Relaxed crystal structures

GdAlO3 (Pnma), relaxed in PBE:
{"group": "Pnma", "cell": {"a": 5.373, "b": 7.509, "c": 5.282}, "sites": [["Gd", "4c", 0.0441, 0.25, 0.4897], ["Al", "4a", 0, 0, 0], ["O", "4c", 0.482, 0.25, 0.5783], ["O", "8d", 0.212, 0.5416, 0.7125]]}

Eu3SiO (Pnma), relaxed in PBE:
{"group": "Pnma", "cell": {"a": 7.046, "b": 9.862, "c": 6.802}, "sites": [["Si", "4c", 0.0499, 0.25, 0.4819], ["O", "4a", 0, 0, 0], ["Eu", "4c", 0.4846, 0.25, 0.5703], ["Eu", "8d", 0.2042, 0.536, 0.7031]]}

GdFeO3 (Pnma), relaxed in PBE:
{"group": "Pnma", "cell": {"a": 5.678, "b": 7.692, "c": 5.351}, "sites": [["Gd", "4c", 0.0683, 0.25, 0.4816], ["Fe", "4a", 0, 0, 0], ["O", "4c", 0.4644, 0.25, 0.606], ["O", "8d", 0.1963, 0.5547, 0.6961]]}

Gd2O3 (Pnma), relaxed in PBE:
{"group": "Pnma", "cell": {"a": 6.029, "b": 8.682, "c": 5.784}, "sites": [["Gd", "4c", 0.0476, 0.25, 0.4814], ["Gd", "4a", 0, 0, 0], ["O", "4c", 0.4137, 0.25, 0.6539], ["O", "8d", 0.1873, 0.5826, 0.6843]]}

EuMnO3 (Pnma), relaxed in PBE:
{"group": "Pnma", "cell": {"a": 5.462, "b": 7.672, "c": 5.425}, "sites": [["Eu", "4c", 0.0367, 0.25, 0.4934], ["Mn", "4a", 0, 0, 0], ["O", "4c", 0.4887, 0.25, 0.5662], ["O", "8d", 0.2155, 0.5349, 0.7155]]}
